Relaxed surfaces of GeMnPd2 (Fm-3m)

Miller indices refer to the conventional cell with roughly a = 6.2 Å. A slab's termination, or an adsorbate's site, needn't be the most stable one. Unless it was free, the lattice is the bulk crystal's, which may come from another functional.

A (110) slab (5 Ge, 5 Mn and 10 Pd atoms, net moment 22.5 μB), relaxed in r2SCAN:
20
Lattice="4.3746 0 0 0 6.1866 0 0 0 23.0291" pbc="T T F"
Mn 0 3.093 7.04
Ge 0 0 7.139
Pd 2.187 1.467 7.265
Pd 2.187 4.72 7.265
Ge 2.187 3.093 9.214
Pd 0 1.56 9.34
Pd 0 4.627 9.34
Mn 2.187 0 9.416
Ge 0 0 11.515
Pd 2.187 1.606 11.515
Mn 0 3.093 11.515
Pd 2.187 4.58 11.515
Mn 2.187 0 13.613
Pd 0 1.56 13.69
Pd 0 4.627 13.69
Ge 2.187 3.093 13.815
Pd 2.187 1.467 15.765
Pd 2.187 4.72 15.765
Ge 0 0 15.89
Mn 0 3.093 15.989

A (211) slab (9 Ge, 9 Mn and 18 Pd atoms, net moment 40 μB), relaxed in r2SCAN:
36
Lattice="4.3746 0 0 0 10.7155 0 0 0 24.3826" pbc="T T F"
Mn 0 5.362 7.186
Ge 0 0.024 7.279
Pd 0 2.685 7.384
Pd 0 8.069 7.36
Ge 2.187 7.059 8.172
Mn 2.187 1.663 8.253
Pd 2.187 9.73 8.32
Pd 2.187 4.444 8.439
Ge 0 3.504 9.69
Pd 0 6.166 9.743
Mn 0 8.875 9.737
Pd 0 0.803 9.766
Pd 2.187 2.569 10.864
Pd 2.187 7.912 10.877
Ge 2.187 10.603 10.853
Mn 2.187 5.278 10.971
Mn 0 1.786 12.191
Pd 0 4.419 12.177
Ge 0 7.144 12.191
Pd 0 9.868 12.205
Mn 2.187 9.009 13.412
Pd 2.187 1.003 13.518
Ge 2.187 3.684 13.53
Pd 2.187 6.376 13.506
Pd 0 2.769 14.617
Mn 0 5.412 14.645
Pd 0 8.121 14.64
Ge 0 0.067 14.692
Pd 2.187 9.843 15.944
Mn 2.187 1.909 16.13
Pd 2.187 4.557 16.062
Ge 2.187 7.228 16.21
Pd 0 0.887 16.999
Pd 0 6.218 17.023
Ge 0 3.548 17.104
Mn 0 8.926 17.196

A (531) slab (10 Ge, 10 Mn and 20 Pd atoms, net moment 44.4 μB), relaxed in r2SCAN with the first 16 atoms held:
40
Lattice="7.577 0 0 -1.2628 7.471 0 0 0 24.4758" pbc="T T F"
Ge 3.788 5.763 10.277
Pd 3.788 0.64 10.539
Mn 2.526 2.988 10.8
Pd 1.263 5.336 11.061
Ge 1.263 0.213 11.323
Pd 0 2.561 11.584
Mn 6.314 4.91 11.846
Pd 5.051 7.258 12.107
Ge 5.051 2.135 12.369
Pd 3.788 4.483 12.63
Mn 2.526 6.831 12.891
Pd 2.526 1.708 13.153
Ge 1.263 4.056 13.414
Pd 0 6.404 13.676
Mn 0 1.281 13.937
Pd 6.314 3.629 14.199
Ge 7.478 0.043 7.351
Pd 6.17 2.275 7.636
Mn 5.088 4.757 7.628
Pd 3.809 7.077 8.136
Ge 3.794 1.951 8.179
Pd 1.347 1.865 8.314
Mn 1.128 6.808 8.498
Pd 2.591 4.428 8.57
Ge 0.064 3.883 9.014
Pd 6.371 6.037 9.53
Mn 6.547 1.028 9.811
Pd 5.091 3.357 10.073
Ge 5.048 6.008 14.488
Pd 5.046 0.874 14.631
Mn 3.709 3.246 14.939
Pd 2.418 5.568 15.243
Ge 2.463 0.394 15.698
Pd 1.175 2.754 15.739
Pd 7.514 0.084 16.202
Mn -0.009 5.151 16.185
Ge 6.285 2.425 16.573
Pd 5.005 4.756 16.608
Mn 3.736 7.074 17.014
Pd 3.865 1.97 17.086

A (331) slab (16 Ge, 16 Mn and 32 Pd atoms, net moment 70.1 μB), relaxed in r2SCAN with the first 22 atoms held:
64
Lattice="8.7491 0 0 2.1873 9.5342 0 0 0 25.6344" pbc="T T F"
Pd 2.187 2.509 11.043
Pd 6.562 2.509 11.043
Ge 4.375 1.004 11.398
Ge 8.749 1.004 11.398
Pd 4.375 9.032 11.753
Pd 8.749 9.032 11.753
Mn 2.187 7.527 12.108
Mn 6.562 7.527 12.108
Pd 4.375 6.022 12.462
Pd 8.749 6.022 12.462
Ge 2.187 4.516 12.817
Ge 6.562 4.516 12.817
Pd 4.375 3.011 13.172
Pd 8.749 3.011 13.172
Mn 2.187 1.505 13.527
Mn 6.562 1.505 13.527
Pd 0 0 13.882
Pd 4.375 0 13.882
Ge 4.375 8.029 14.236
Ge 8.749 8.029 14.236
Pd 2.187 6.523 14.591
Pd 6.562 6.523 14.591
Ge 2.19 9.413 7.341
Mn 2.201 6.495 7.786
Pd 4.313 7.997 7.814
Pd 8.822 8.014 7.817
Mn 6.554 6.578 7.873
Pd 8.757 2.315 8.083
Pd 8.737 5.131 8.34
Pd 4.384 4.999 8.382
Ge 2.193 3.577 8.478
Ge 6.565 3.566 8.475
Mn 2.032 0.768 9.038
Mn 6.733 0.775 9.047
Pd 4.379 2.15 9.014
Pd 6.561 8.773 9.592
Pd 2.198 8.526 9.788
Ge 4.451 7.017 10.012
Ge 8.681 7.036 10.029
Pd 6.584 5.431 10.407
Pd 2.165 5.493 10.377
Mn 8.758 3.825 10.559
Mn 4.363 4.01 10.754
Mn 4.386 5.022 14.88
Mn 8.74 5.208 15.076
Pd 2.165 3.601 15.227
Pd 6.584 3.539 15.257
Ge 4.298 2.015 15.622
Ge 8.817 1.996 15.605
Pd 6.551 0.506 15.847
Pd 2.188 0.259 16.042
Pd 4.37 6.883 16.621
Mn 2.016 8.257 16.588
Mn 6.717 8.264 16.597
Ge 2.184 5.466 17.16
Ge 6.556 5.455 17.157
Pd 8.761 3.902 17.294
Pd 4.365 4.033 17.252
Pd 8.741 6.718 17.551
Pd 4.436 1.035 17.82
Pd 8.676 1.018 17.818
Mn 2.196 2.455 17.761
Mn 6.548 2.538 17.848
Ge 8.746 9.153 18.294

A (531) slab (10 Ge, 10 Mn and 20 Pd atoms, net moment 44.5 μB), relaxed in r2SCAN with the first 16 atoms held:
40
Lattice="7.577 0 0 -1.2628 7.471 0 0 0 24.4758" pbc="T T F"
Mn 1.263 6.617 10.277
Pd 1.263 1.494 10.539
Ge 0 3.842 10.8
Pd 6.314 6.19 11.061
Mn 6.314 1.067 11.323
Pd 5.051 3.415 11.584
Ge 3.788 5.763 11.846
Pd 3.788 0.64 12.107
Mn 2.526 2.988 12.369
Pd 1.263 5.336 12.63
Ge 1.263 0.213 12.891
Pd 0 2.561 13.153
Mn 6.314 4.91 13.414
Pd 5.051 7.258 13.676
Ge 5.051 2.135 13.937
Pd 3.788 4.483 14.199
Mn 5.107 0.788 7.289
Pd 3.707 3.066 7.652
Ge 2.532 5.446 7.699
Pd 2.566 0.335 8.005
Mn 1.171 2.724 8.056
Ge 0.03 0.022 8.629
Pd 0.089 5.145 8.553
Pd 6.309 2.415 9.013
Mn 5.084 4.784 9.041
Pd 3.796 7.003 9.557
Ge 3.764 1.88 9.774
Pd 2.525 4.279 10.072
Mn 2.277 6.825 14.467
Pd 2.55 1.816 14.635
Ge 1.256 4.137 15.025
Mn 0.143 0.915 15.64
Pd 6.382 3.399 15.657
Ge 5.096 5.905 16.05
Pd 5.024 0.778 16.083
Pd -0.02 5.973 16.167
Mn 3.927 3.17 16.628
Pd 2.715 5.606 16.673
Ge 2.615 0.48 16.964
Pd 1.384 2.747 17.045

A (331) slab (8 Ge, 8 Mn and 16 Pd atoms, net moment 35.9 μB), relaxed in r2SCAN with the first 12 atoms held:
32
Lattice="4.3746 0 0 2.1873 9.5342 0 0 0 25.2796" pbc="T T F"
Ge 4.375 7.025 10.688
Pd 2.187 5.52 11.043
Mn 4.375 4.014 11.398
Pd 2.187 2.509 11.753
Ge 4.375 1.004 12.108
Pd 4.375 9.032 12.462
Mn 2.187 7.527 12.817
Pd 4.375 6.022 13.172
Ge 2.187 4.516 13.527
Pd 4.375 3.011 13.882
Mn 2.187 1.505 14.236
Pd 0 0 14.591
Mn 4.375 2.922 7.278
Pd 2.187 1.401 7.698
Ge 2.187 9.492 7.86
Pd 4.375 8.081 8.315
Mn 2.187 6.489 8.359
Ge 2.187 3.647 8.914
Pd 4.375 5.055 8.952
Pd 4.375 1.978 9.739
Mn 2.187 0.482 10.067
Pd 2.187 8.427 10.301
Ge 4.375 8.015 14.974
Pd 2.187 6.487 15.247
Mn 4.375 4.934 15.581
Pd 2.187 3.297 16.286
Ge 4.375 1.944 16.546
Pd 2.187 0.423 16.605
Mn 2.187 8.499 17.175
Pd 4.375 6.949 17.263
Ge 2.187 5.509 17.715
Pd 4.375 4.173 17.93

A (221) slab (10 Ge, 10 Mn and 20 Pd atoms, net moment 44.1 μB), relaxed in r2SCAN:
40
Lattice="4.3746 0 0 0 13.1237 0 0 0 24.591" pbc="T T F"
Pd 2.187 4.099 7.574
Mn 0 2.7 7.807
Ge 2.187 9.273 7.819
Pd 0 7.922 8.192
Mn 2.187 6.517 8.543
Ge 0 13.096 8.524
Pd 2.187 1.326 8.558
Pd 2.187 11.652 8.972
Pd 0 5.102 9.172
Mn 0 10.175 9.305
Ge 2.187 3.535 9.905
Pd 2.187 8.702 10.353
Pd 0 2.032 10.478
Ge 0 7.261 10.646
Pd 0 12.179 10.9
Mn 2.187 0.553 11.056
Pd 2.187 5.832 11.277
Ge 2.187 10.961 11.593
Mn 0 4.385 11.713
Pd 0 9.475 12.162
Pd 2.187 2.92 12.429
Mn 2.187 8.009 12.878
Ge 0 1.433 12.998
Pd 0 6.562 13.314
Mn 0 11.841 13.535
Pd 2.187 0.216 13.691
Ge 2.187 5.133 13.945
Pd 2.187 10.362 14.113
Pd 0 3.692 14.238
Ge 0 8.859 14.686
Mn 2.187 2.22 15.286
Pd 2.187 7.292 15.419
Pd 0 0.742 15.619
Mn 0 5.877 16.048
Pd 0 11.068 16.033
Ge 2.187 12.422 16.067
Pd 2.187 4.473 16.398
Ge 0 3.121 16.772
Mn 2.187 9.695 16.784
Pd 0 8.295 17.017

A (221) slab (15 Ge, 15 Mn and 30 Pd atoms, net moment 65.8 μB), relaxed in r2SCAN:
60
Lattice="4.3746 0 0 0 13.1237 0 0 0 29.7464" pbc="T T F"
Pd 2.187 4.282 7.558
Mn 0 2.874 7.78
Ge 2.187 9.409 7.855
Ge 0 0.012 8.226
Pd 2.187 11.82 8.176
Pd 2.187 1.442 8.291
Mn 2.187 6.721 8.415
Pd 0 8.287 8.405
Pd 0 5.294 9.093
Mn 0 10.662 9.501
Ge 2.187 3.439 9.798
Pd 0 1.637 10.256
Pd 2.187 8.723 10.362
Mn 2.187 0.023 10.5
Ge 0 7.288 10.641
Pd 2.187 5.676 11.041
Mn 0 3.994 11.525
Pd 0 12.222 11.696
Ge 2.187 10.819 11.786
Pd 2.187 2.323 12.066
Pd 0 9.328 12.25
Ge 0 1.354 12.943
Pd 0 6.213 12.888
Mn 2.187 7.73 12.855
Pd 2.187 12.931 13.516
Ge 2.187 5.021 13.688
Pd 2.187 9.985 14.163
Mn 0 11.46 14.193
Pd 0 3.661 14.288
Mn 2.187 2.187 14.873
Ge 0 8.749 14.873
Pd 0 0.713 15.458
Mn 0 6.038 15.553
Pd 2.187 7.514 15.583
Ge 2.187 12.478 16.058
Pd 2.187 4.567 16.231
Ge 0 3.021 16.804
Mn 2.187 9.768 16.892
Pd 0 11.285 16.859
Pd 0 8.17 17.496
Pd 2.187 2.052 17.68
Pd 0 5.276 18.05
Ge 2.187 6.679 17.96
Mn 0 0.381 18.221
Pd 2.187 11.823 18.706
Ge 0 10.21 19.105
Mn 2.187 4.351 19.247
Pd 2.187 8.775 19.384
Pd 0 2.738 19.49
Ge 2.187 0.935 19.949
Mn 0 6.836 20.245
Pd 0 12.204 20.654
Pd 0 9.212 21.342
Mn 2.187 10.778 21.331
Pd 2.187 2.933 21.455
Ge 0 4.363 21.52
Pd 2.187 5.678 21.57
Ge 2.187 8.09 21.891
Mn 0 1.5 21.967
Pd 2.187 0.093 22.188

A (210) slab (8 Ge, 8 Mn and 16 Pd atoms, net moment 35.6 μB), relaxed in r2SCAN with the first 12 atoms held:
32
Lattice="6.1866 0 0 -3.0933 6.9168 0 0 0 24.6552" pbc="T T F"
Ge 0 5.533 10.598
Mn 3.093 5.533 10.598
Pd -1.547 3.458 11.29
Pd 1.547 3.458 11.29
Ge 0 1.383 11.982
Mn 3.093 1.383 11.982
Pd -1.547 6.225 12.673
Pd 1.547 6.225 12.673
Mn 0 4.15 13.365
Ge 3.093 4.15 13.365
Pd 1.547 2.075 14.057
Pd 4.64 2.075 14.057
Pd 1.522 2.039 7.343
Pd 4.665 2.039 7.343
Ge 0 0.059 7.824
Mn 0 6.905 7.768
Pd -1.58 4.921 8.571
Pd 1.58 4.921 8.571
Ge 3.093 2.833 9.126
Mn 0 2.833 9.232
Pd 1.56 0.679 9.964
Pd 4.627 0.679 9.964
Mn 3.093 6.87 14.7
Ge 3.093 0.028 14.771
Pd -1.534 4.774 15.434
Pd 1.534 4.774 15.434
Ge 0 2.699 16.172
Mn 3.093 2.831 16.389
Pd 1.537 0.637 16.686
Pd 4.65 0.637 16.686
Ge 3.093 5.587 17.409
Mn 0 5.511 17.46

A (210) slab (16 Ge, 16 Mn and 32 Pd atoms, net moment 71.6 μB), relaxed in r2SCAN with the first 20 atoms held:
64
Lattice="6.1866 0 0 0 13.8336 0 0 0 25.3469" pbc="T T F"
Pd 1.547 3.458 11.29
Pd 4.64 3.458 11.29
Pd 1.547 10.375 11.29
Pd 4.64 10.375 11.29
Ge 0 1.383 11.982
Mn 3.093 1.383 11.982
Mn 0 8.3 11.982
Ge 3.093 8.3 11.982
Pd 1.547 6.225 12.673
Pd 4.64 6.225 12.673
Pd 1.547 13.142 12.673
Pd 4.64 13.142 12.673
Mn 0 4.15 13.365
Ge 3.093 4.15 13.365
Ge 0 11.067 13.365
Mn 3.093 11.067 13.365
Pd 1.547 2.075 14.057
Pd 4.64 2.075 14.057
Pd 1.547 8.992 14.057
Pd 4.64 8.992 14.057
Pd 1.534 1.986 7.361
Pd 4.653 1.986 7.361
Ge 0 0.022 7.831
Mn 3.093 13.758 7.784
Ge 3.093 6.841 7.924
Mn 0 6.976 7.871
Pd 1.536 4.899 8.61
Pd 4.65 4.899 8.61
Pd 1.47 11.801 8.611
Pd 4.716 11.801 8.611
Mn 3.093 9.667 8.962
Ge 3.093 2.846 9.126
Ge 0 9.72 9.148
Mn 0 2.761 9.25
Pd 1.547 7.678 9.896
Pd 4.64 7.678 9.896
Pd 1.57 0.651 9.98
Pd 4.617 0.651 9.98
Ge 3.093 12.371 10.494
Ge 0 5.527 10.576
Mn 3.093 5.576 10.621
Mn 0 12.452 10.652
Mn 3.093 6.915 14.695
Mn 0 13.791 14.726
Ge 3.093 0.007 14.771
Ge 0 6.996 14.853
Pd 1.523 4.882 15.367
Pd 4.663 4.882 15.367
Pd 1.546 11.689 15.451
Pd 4.64 11.689 15.451
Mn 3.093 2.773 16.097
Ge 0 2.687 16.22
Ge 3.093 9.647 16.199
Mn 0 9.7 16.384
Pd 1.557 0.634 16.737
Pd 4.63 0.634 16.737
Pd 1.623 7.566 16.736
Pd 4.564 7.566 16.736
Ge 0 12.527 17.422
Ge 3.093 5.512 17.516
Mn 3.093 12.391 17.476
Mn 0 5.609 17.563
Pd 1.56 3.547 17.986
Pd 4.627 3.547 17.986

A (311) slab (12 Ge, 12 Mn and 24 Pd atoms, net moment 53.3 μB), relaxed in r2SCAN:
48
Lattice="7.577 0 0 2.5257 8.3767 0 0 0 25.4719" pbc="T T F"
Mn 2.771 4.289 7.456
Pd 5.755 0.174 7.614
Pd 7.6 4.741 7.904
Ge 3.644 1.258 8.023
Ge 5.124 5.314 8.069
Pd 4.52 7.774 8.386
Pd 1.366 2.267 8.515
Mn 6.127 2.636 8.454
Pd 2.028 6.402 8.758
Mn 6.918 6.995 9.271
Ge 7.501 0.374 9.374
Pd 3.782 3.272 9.683
Ge 8.861 4.319 10.017
Pd 6.22 4.535 10.352
Pd 5.287 0.897 10.484
Mn 3.998 6.161 10.529
Mn 2.576 0.961 10.617
Pd 7.797 2.167 11.206
Pd 8.854 6.564 11.452
Ge 5.052 2.959 11.942
Ge 6.324 7.262 11.855
Pd 2.548 3.799 12.244
Mn 7.527 4.482 12.647
Pd 3.855 8.003 12.608
Mn 6.364 0.468 12.825
Pd 4.984 5.324 12.863
Pd 3.766 1.151 13.227
Ge 1.262 1.991 13.53
Ge 2.516 6.064 13.617
Pd 7.562 6.762 14.02
Pd 6.094 2.783 14.266
Mn 3.738 3.989 14.855
Mn 4.841 7.166 14.943
Pd 8.604 4.053 14.988
Pd 7.671 0.414 15.12
Ge 5.03 0.631 15.455
Pd 2.532 1.678 15.789
Ge 6.39 4.576 16.098
Mn 1.921 6.332 16.201
Pd 6.811 6.925 16.714
Mn 7.764 2.314 17.018
Pd 4.948 2.683 16.956
Pd 4.32 5.553 17.086
Ge 2.67 3.692 17.449
Ge 3.716 8.013 17.403
Pd 6.291 0.209 17.568
Pd 8.136 4.775 17.858
Mn 3.543 0.661 18.016

A (311) slab (18 Ge, 18 Mn and 36 Pd atoms, net moment 80.1 μB), relaxed in r2SCAN:
72
Lattice="7.577 0 0 2.5257 8.3767 0 0 0 31.0679" pbc="T T F"
Mn 2.799 3.854 7.24
Pd 7.691 4.652 7.815
Pd 8.302 8.165 7.787
Ge 3.759 1.215 7.96
Ge 5.141 5.183 8.093
Mn 6.185 2.446 8.235
Pd 4.778 7.672 8.414
Pd 1.349 2.077 8.558
Pd 2.505 6.02 8.615
Ge 0.043 0.116 9.39
Mn 7.098 6.68 9.464
Pd 3.764 3.246 9.588
Ge 1.301 4.228 9.917
Pd 6.272 4.174 10.264
Pd 5.387 0.958 10.444
Mn 2.691 0.899 10.602
Mn 4.319 6.138 10.621
Pd 9.249 6.889 11.232
Pd 7.93 2.116 11.285
Ge 4.896 2.936 11.92
Ge 6.573 7.338 11.883
Pd 2.729 4.278 12.048
Mn 7.775 4.901 12.344
Pd 3.874 8.066 12.592
Mn 6.399 0.562 12.917
Pd 5.185 5.498 13.074
Pd 3.739 1.024 13.296
Ge 1.351 2.042 13.573
Ge 2.641 6.177 13.691
Pd 6.586 3.116 13.761
Pd 7.646 6.849 14.218
Mn 3.932 3.525 14.425
Pd 1.386 4.306 14.858
Mn 5.125 7.53 14.894
Pd 2.533 8.19 15.251
Ge 5.051 0.762 15.534
Ge 6.314 4.95 15.534
Pd 2.518 1.71 15.816
Mn 7.503 2.37 16.174
Pd 3.665 5.594 16.21
Mn 8.697 6.374 16.643
Pd 4.982 3.051 16.85
Pd 6.043 6.783 17.307
Ge 2.41 3.723 17.377
Ge 3.7 7.857 17.495
Pd 6.364 0.499 17.772
Pd 7.443 4.402 17.994
Mn 3.704 0.961 18.151
Pd 1.177 1.834 18.476
Mn 4.853 4.998 18.724
Pd 2.322 5.622 19.02
Ge 7.733 6.964 19.148
Ge 6.055 2.562 19.185
Pd 3.379 3.011 19.836
Pd 4.698 7.784 19.783
Mn 8.31 3.762 20.447
Mn 7.411 0.624 20.465
Pd 4.715 0.565 20.624
Pd 6.356 5.726 20.804
Ge 3.75 5.672 21.151
Pd 8.865 6.654 21.48
Mn 5.53 3.22 21.604
Ge 2.483 1.407 21.678
Pd 2.547 3.88 22.453
Pd 3.702 7.822 22.51
Pd 7.85 2.228 22.653
Mn 6.444 7.454 22.833
Ge 7.487 4.717 22.974
Ge 6.344 0.308 23.108
Pd 4.326 1.735 23.281
Pd 4.938 5.248 23.252
Mn 2.253 6.046 23.828

A (310) slab (11 Ge, 11 Mn and 22 Pd atoms, net moment 48.6 μB), relaxed in r2SCAN:
44
Lattice="6.1866 0 0 0 9.7818 0 0 0 24.0618" pbc="T T F"
Pd 1.508 4.759 7.224
Pd 4.679 4.759 7.224
Ge 0 0.099 7.349
Mn 3.093 0.283 7.276
Mn 0 2.722 7.93
Ge 3.093 2.955 8.033
Pd 1.536 8.017 8.183
Pd 4.651 8.017 8.183
Ge 0 5.961 8.794
Mn 3.093 5.865 8.916
Pd 1.592 1.056 9.327
Pd 4.594 1.056 9.327
Pd 1.51 3.881 10.029
Pd 4.676 3.881 10.029
Ge 3.093 8.72 10.059
Mn 0 8.836 10.159
Pd 1.509 6.705 10.867
Pd 4.677 6.705 10.867
Ge 0 2.014 11.208
Mn 3.093 2.125 11.246
Pd 1.637 0 12.031
Pd 4.55 0 12.031
Mn 0 4.891 12.031
Ge 3.093 4.891 12.031
Mn 3.093 7.657 12.816
Ge 0 7.767 12.854
Pd 1.509 3.076 13.195
Pd 4.677 3.076 13.195
Mn 0 0.945 13.903
Ge 3.093 1.062 14.003
Pd 1.51 5.9 14.033
Pd 4.676 5.9 14.033
Pd 1.592 8.726 14.735
Pd 4.594 8.726 14.735
Mn 3.093 3.917 15.146
Ge 0 3.821 15.268
Pd 1.536 1.765 15.879
Pd 4.651 1.765 15.879
Ge 3.093 6.827 16.029
Mn 0 7.06 16.132
Ge 0 9.683 16.713
Pd 1.508 5.023 16.837
Pd 4.679 5.023 16.837
Mn 3.093 9.499 16.786

A (221) slab (10 Ge, 10 Mn and 20 Pd atoms, net moment 45.3 μB), relaxed in r2SCAN with the first 16 atoms held:
40
Lattice="4.3746 0 0 0 13.1237 0 0 0 25.1065" pbc="T T F"
Pd 2.187 5.833 10.749
Pd 0 12.395 10.749
Mn 0 4.375 11.264
Ge 2.187 10.936 11.264
Pd 2.187 2.916 11.78
Pd 0 9.478 11.78
Ge 0 1.458 12.295
Mn 2.187 8.02 12.295
Pd 2.187 0 12.811
Pd 0 6.562 12.811
Ge 2.187 5.104 13.327
Mn 0 11.666 13.327
Pd 0 3.645 13.842
Pd 2.187 10.207 13.842
Mn 2.187 2.187 14.358
Ge 0 8.749 14.358
Mn 0 2.782 7.242
Pd 2.187 1.317 7.807
Mn 2.187 6.558 8.228
Ge 0 13.061 8.176
Ge 2.187 3.707 8.699
Pd 0 5.075 8.77
Pd 2.187 11.729 8.818
Mn 0 10.18 9.063
Pd 0 2.197 9.806
Pd 2.187 8.781 9.756
Ge 0 7.405 9.898
Mn 2.187 0.76 10.299
Pd 2.187 7.27 14.828
Pd 0 0.612 15.107
Mn 0 5.798 15.287
Ge 2.187 12.364 15.521
Pd 0 10.872 15.787
Pd 2.187 4.325 16.029
Ge 0 2.912 16.474
Mn 2.187 9.484 16.53
Pd 2.187 1.545 16.742
Pd 0 7.954 16.773
Ge 2.187 6.577 17.38
Pd 0 5.228 17.69

A (311) slab (6 Ge, 6 Mn and 12 Pd atoms, net moment 26.3 μB), relaxed in r2SCAN with the first 10 atoms held:
24
Lattice="4.3746 0 0 -2.1873 7.2544 0 0 0 25.0056" pbc="T T F"
Pd 2.187 4.616 10.404
Mn 2.187 1.978 10.871
Pd 0 6.595 11.337
Ge 0 3.957 11.803
Pd 0 1.319 12.27
Mn 2.187 5.935 12.736
Pd 2.187 3.297 13.202
Ge 2.187 0.659 13.669
Pd 0 5.276 14.135
Mn 0 2.638 14.601
Mn 0 1.494 7.254
Pd 2.187 6.11 7.807
Ge 2.187 3.369 8.047
Pd 2.187 0.699 8.538
Mn -0.001 5.207 8.835
Pd 0 2.656 9.559
Ge 0 0.001 9.974
Pd -0.001 0.019 14.911
Ge 2.187 4.672 15.613
Pd 2.188 2.182 16.222
Mn -0.001 6.79 16.497
Pd -0.001 4.019 16.803
Ge 0 1.334 17.249
Pd 2.187 6.074 17.64
